Relaxed crystal structures

Ta6SnC5 (P-3m1), relaxed in r2SCAN:
{"group": "P-3m1", "cell": {"a": 3.153, "c": 17.637}, "sites": [["Sn", "1a", 0, 0, 0], ["Ta", "2d", "1/3", "2/3", 0.1401], ["Ta", "2c", 0, 0, 0.2788], ["Ta", "2d", "1/3", "2/3", 0.5713], ["C", "2d", "1/3", "2/3", 0.7939], ["C", "2d", "1/3", "2/3", 0.3533], ["C", "1b", 0, 0, 0.5]]}

Ta6SnC5 (P63/mmc), relaxed in r2SCAN:
{"group": "P6_3/mmc", "cell": {"a": 3.165, "c": 34.806}, "sites": [["Sn", "2b", 0, 0, 0.25], ["Ta", "4f", "1/3", "2/3", 0.036], ["Ta", "4e", 0, 0, 0.1117], ["Ta", "4f", "1/3", "2/3", 0.6817], ["C", "2a", 0, 0, 0], ["C", "4f", "1/3", "2/3", 0.5741], ["C", "4f", "1/3", "2/3", 0.1483]]}

Ta13C12Sb2 (P-3m1), relaxed in r2SCAN:
{"group": "P-3m1", "cell": {"a": 3.164, "c": 39.618}, "sites": [["Ta", "1a", 0, 0, 0], ["Ta", "2d", "1/3", "2/3", 0.935], ["Ta", "2d", "1/3", "2/3", 0.1297], ["Ta", "2c", 0, 0, 0.1949], ["Ta", "2d", "1/3", "2/3", 0.7408], ["Ta", "2d", "1/3", "2/3", 0.3251], ["Ta", "2c", 0, 0, 0.3868], ["Sb", "2d", "1/3", "2/3", 0.4468], ["C", "2d", "1/3", "2/3", 0.0325], ["C", "2c", 0, 0, 0.0973], ["C", "2d", "1/3", "2/3", 0.8377], ["C", "2d", "1/3", "2/3", 0.2272], ["C", "2c", 0, 0, 0.2921], ["C", "2d", "1/3", "2/3", 0.6426]]}

Ta13Sn2C12 (P-3m1), relaxed in r2SCAN:
{"group": "P-3m1", "cell": {"a": 3.154, "c": 39.756}, "sites": [["Ta", "1a", 0, 0, 0], ["Ta", "2d", "1/3", "2/3", 0.9351], ["Ta", "2d", "1/3", "2/3", 0.1294], ["Ta", "2c", 0, 0, 0.1949], ["Ta", "2d", "1/3", "2/3", 0.7415], ["Ta", "2d", "1/3", "2/3", 0.3249], ["Ta", "2c", 0, 0, 0.3868], ["Sn", "2d", "1/3", "2/3", 0.4504], ["C", "2d", "1/3", "2/3", 0.0324], ["C", "2c", 0, 0, 0.0973], ["C", "2d", "1/3", "2/3", 0.838], ["C", "2d", "1/3", "2/3", 0.227], ["C", "2c", 0, 0, 0.292], ["C", "2d", "1/3", "2/3", 0.6427]]}

Ta12C11As2 (P-3m1), relaxed in r2SCAN:
{"group": "P-3m1", "cell": {"a": 3.159, "c": 36.301}, "sites": [["Ta", "2d", "1/3", "2/3", 0.0355], ["Ta", "2c", 0, 0, 0.1063], ["Ta", "2d", "1/3", "2/3", 0.8227], ["Ta", "2d", "1/3", "2/3", 0.2481], ["Ta", "2c", 0, 0, 0.3194], ["Ta", "2d", "1/3", "2/3", 0.6125], ["As", "2c", 0, 0, 0.4436], ["C", "1a", 0, 0, 0], ["C", "2d", "1/3", "2/3", 0.9291], ["C", "2d", "1/3", "2/3", 0.1419], ["C", "2c", 0, 0, 0.2128], ["C", "2d", "1/3", "2/3", 0.7164], ["C", "2d", "1/3", "2/3", 0.3553]]}

Ta12Ge2C11 (P-3m1), relaxed in r2SCAN:
{"group": "P-3m1", "cell": {"a": 3.162, "c": 34.518}, "sites": [["Ta", "2d", "1/3", "2/3", 0.0376], ["Ta", "2c", 0, 0, 0.1113], ["Ta", "2d", "1/3", "2/3", 0.8134], ["Ta", "2d", "1/3", "2/3", 0.2602], ["Ta", "2c", 0, 0, 0.3358], ["Ta", "2d", "1/3", "2/3", 0.5933], ["Ge", "2c", 0, 0, 0.4649], ["C", "1a", 0, 0, 0], ["C", "2d", "1/3", "2/3", 0.9255], ["C", "2d", "1/3", "2/3", 0.149], ["C", "2c", 0, 0, 0.2234], ["C", "2d", "1/3", "2/3", 0.702], ["C", "2d", "1/3", "2/3", 0.3729]]}

Ta13Sn2C12 (R-3m), relaxed in r2SCAN:
{"group": "R-3m", "cell": {"a": 3.155, "c": 118.562}, "sites": [["Ta", "3a", 0, 0, 0], ["Ta", "6c", 0, 0, 0.3116], ["Ta", "6c", 0, 0, 0.3767], ["Ta", "6c", 0, 0, 0.0653], ["Ta", "6c", 0, 0, 0.2467], ["Ta", "6c", 0, 0, 0.4422], ["Ta", "6c", 0, 0, 0.1297], ["Sn", "6c", 0, 0, 0.4843], ["C", "6c", 0, 0, 0.3442], ["C", "6c", 0, 0, 0.0326], ["C", "6c", 0, 0, 0.279], ["C", "6c", 0, 0, 0.4094], ["C", "6c", 0, 0, 0.0979], ["C", "6c", 0, 0, 0.2135]]}

Ta6C5Te (P-3m1), relaxed in r2SCAN:
{"group": "P-3m1", "cell": {"a": 3.185, "c": 17.221}, "sites": [["Te", "1a", 0, 0, 0], ["Ta", "2d", "1/3", "2/3", 0.1343], ["Ta", "2c", 0, 0, 0.2744], ["Ta", "2d", "1/3", "2/3", 0.5731], ["C", "2d", "1/3", "2/3", 0.7994], ["C", "2d", "1/3", "2/3", 0.3509], ["C", "1b", 0, 0, 0.5]]}

Ta12C11Sb (P-3m1), relaxed in r2SCAN:
{"group": "P-3m1", "cell": {"a": 3.159, "c": 33.003}, "sites": [["Ta", "2d", "1/3", "2/3", 0.0393], ["Ta", "2c", 0, 0, 0.1165], ["Ta", "2d", "1/3", "2/3", 0.8046], ["Ta", "2d", "1/3", "2/3", 0.272], ["Ta", "2c", 0, 0, 0.3518], ["Ta", "2d", "1/3", "2/3", 0.5744], ["Sb", "1b", 0, 0, 0.5], ["C", "1a", 0, 0, 0], ["C", "2d", "1/3", "2/3", 0.922], ["C", "2d", "1/3", "2/3", 0.1558], ["C", "2c", 0, 0, 0.234], ["C", "2d", "1/3", "2/3", 0.688], ["C", "2d", "1/3", "2/3", 0.3907]]}

Ta13C12Sb (R-3m), relaxed in r2SCAN:
{"group": "R-3m", "cell": {"a": 3.159, "c": 106.692}, "sites": [["Ta", "3a", 0, 0, 0], ["Ta", "6c", 0, 0, 0.3092], ["Ta", "6c", 0, 0, 0.3816], ["Ta", "6c", 0, 0, 0.0724], ["Ta", "6c", 0, 0, 0.237], ["Ta", "6c", 0, 0, 0.4543], ["Ta", "6c", 0, 0, 0.1438], ["Sb", "3b", 0, 0, 0.5], ["C", "6c", 0, 0, 0.3454], ["C", "6c", 0, 0, 0.0362], ["C", "6c", 0, 0, 0.273], ["C", "6c", 0, 0, 0.4178], ["C", "6c", 0, 0, 0.1086], ["C", "6c", 0, 0, 0.2004]]}

Ta15SnGeC14 (P3m1), relaxed in r2SCAN:
{"group": "P3m1", "cell": {"a": 3.162, "c": 42.887}, "sites": [["Ta", "1a", 0, 0, 0], ["Ta", "1c", "2/3", "1/3", 0.06], ["Ta", "1b", "1/3", "2/3", 0.1201], ["Ta", "1a", 0, 0, 0.1799], ["Ta", "1c", "2/3", "1/3", 0.2402], ["Ta", "1b", "1/3", "2/3", 0.2995], ["Ta", "1a", 0, 0, 0.3604], ["Ta", "1c", "2/3", "1/3", 0.4176], ["Ta", "1b", "1/3", "2/3", 0.9401], ["Ta", "1c", "2/3", "1/3", 0.8799], ["Ta", "1a", 0, 0, 0.8203], ["Ta", "1b", "1/3", "2/3", 0.7597], ["Ta", "1c", "2/3", "1/3", 0.7007], ["Ta", "1a", 0, 0, 0.6395], ["Ta", "1b", "1/3", "2/3", 0.5826], ["Ge", "1a", 0, 0, 0.4651], ["Sn", "1a", 0, 0, 0.5277], ["C", "1b", "1/3", "2/3", 0.03], ["C", "1a", 0, 0, 0.0901], ["C", "1c", "2/3", "1/3", 0.15], ["C", "1b", "1/3", "2/3", 0.21], ["C", "1a", 0, 0, 0.2699], ["C", "1c", "2/3", "1/3", 0.33], ["C", "1b", "1/3", "2/3", 0.3903], ["C", "1c", "2/3", "1/3", 0.9701], ["C", "1a", 0, 0, 0.91], ["C", "1b", "1/3", "2/3", 0.8501], ["C", "1c", "2/3", "1/3", 0.7901], ["C", "1a", 0, 0, 0.7301], ["C", "1b", "1/3", "2/3", 0.67], ["C", "1c", "2/3", "1/3", 0.6098]]}

Ta15SnGeC14 (P-3m1), relaxed in r2SCAN:
{"group": "P-3m1", "cell": {"a": 3.157, "c": 86.929}, "sites": [["Ge", "2c", 0, 0, 0.0139], ["Sn", "2c", 0, 0, 0.4787], ["Ta", "2d", "1/3", "2/3", 0.0371], ["Ta", "2c", 0, 0, 0.0653], ["Ta", "2d", "1/3", "2/3", 0.9046], ["Ta", "2d", "1/3", "2/3", 0.1247], ["Ta", "2c", 0, 0, 0.1545], ["Ta", "2d", "1/3", "2/3", 0.816], ["Ta", "2d", "1/3", "2/3", 0.2137], ["Ta", "2c", 0, 0, 0.2433], ["Ta", "2d", "1/3", "2/3", 0.7272], ["Ta", "2d", "1/3", "2/3", 0.3026], ["Ta", "2c", 0, 0, 0.332], ["Ta", "2d", "1/3", "2/3", 0.6381], ["Ta", "2d", "1/3", "2/3", 0.391], ["Ta", "2c", 0, 0, 0.4213], ["Ta", "2d", "1/3", "2/3", 0.5504], ["C", "2d", "1/3", "2/3", 0.9494], ["C", "2d", "1/3", "2/3", 0.0803], ["C", "2c", 0, 0, 0.11], ["C", "2d", "1/3", "2/3", 0.8604], ["C", "2d", "1/3", "2/3", 0.1692], ["C", "2c", 0, 0, 0.1988], ["C", "2d", "1/3", "2/3", 0.7715], ["C", "2d", "1/3", "2/3", 0.2581], ["C", "2c", 0, 0, 0.2877], ["C", "2d", "1/3", "2/3", 0.6827], ["C", "2d", "1/3", "2/3", 0.3469], ["C", "2c", 0, 0, 0.3766], ["C", "2d", "1/3", "2/3", 0.5937], ["C", "2d", "1/3", "2/3", 0.4362]]}

Ta15SnGeC14 (P21/m), relaxed in r2SCAN:
{"group": "P2_1/m", "cell": {"a": 5.469, "b": 3.162, "c": 42.952, "beta": 90.41}, "sites": [["Ta", "2e", 0.2502, 0.25, 0.0001], ["Ta", "2e", 0.92, 0.25, 0.0599], ["Ta", "2e", 0.5899, 0.25, 0.1199], ["Ta", "2e", 0.2605, 0.25, 0.1796], ["Ta", "2e", 0.9306, 0.25, 0.24], ["Ta", "2e", 0.5998, 0.25, 0.2989], ["Ta", "2e", 0.2705, 0.25, 0.3601], ["Ta", "2e", 0.9452, 0.25, 0.4172], ["Ta", "2e", 0.5799, 0.25, 0.9401], ["Ta", "2e", 0.9095, 0.25, 0.8801], ["Ta", "2e", 0.2401, 0.25, 0.8205], ["Ta", "2e", 0.5697, 0.25, 0.76], ["Ta", "2e", 0.8988, 0.25, 0.7009], ["Ta", "2e", 0.2299, 0.25, 0.64], ["Ta", "2e", 0.5625, 0.25, 0.5831], ["Ge", "2e", 0.2773, 0.25, 0.4652], ["Sn", "2e", 0.2358, 0.25, 0.5282], ["C", "2e", 0.5852, 0.25, 0.0299], ["C", "2e", 0.255, 0.25, 0.0899], ["C", "2e", 0.9252, 0.25, 0.1498], ["C", "2e", 0.5955, 0.25, 0.2097], ["C", "2e", 0.2652, 0.25, 0.2696], ["C", "2e", 0.9356, 0.25, 0.3297], ["C", "2e", 0.6071, 0.25, 0.39], ["C", "2e", 0.915, 0.25, 0.9701], ["C", "2e", 0.2447, 0.25, 0.9101], ["C", "2e", 0.5747, 0.25, 0.8502], ["C", "2e", 0.9049, 0.25, 0.7903], ["C", "2e", 0.2343, 0.25, 0.7304], ["C", "2e", 0.5644, 0.25, 0.6703], ["C", "2e", 0.8962, 0.25, 0.6104]]}
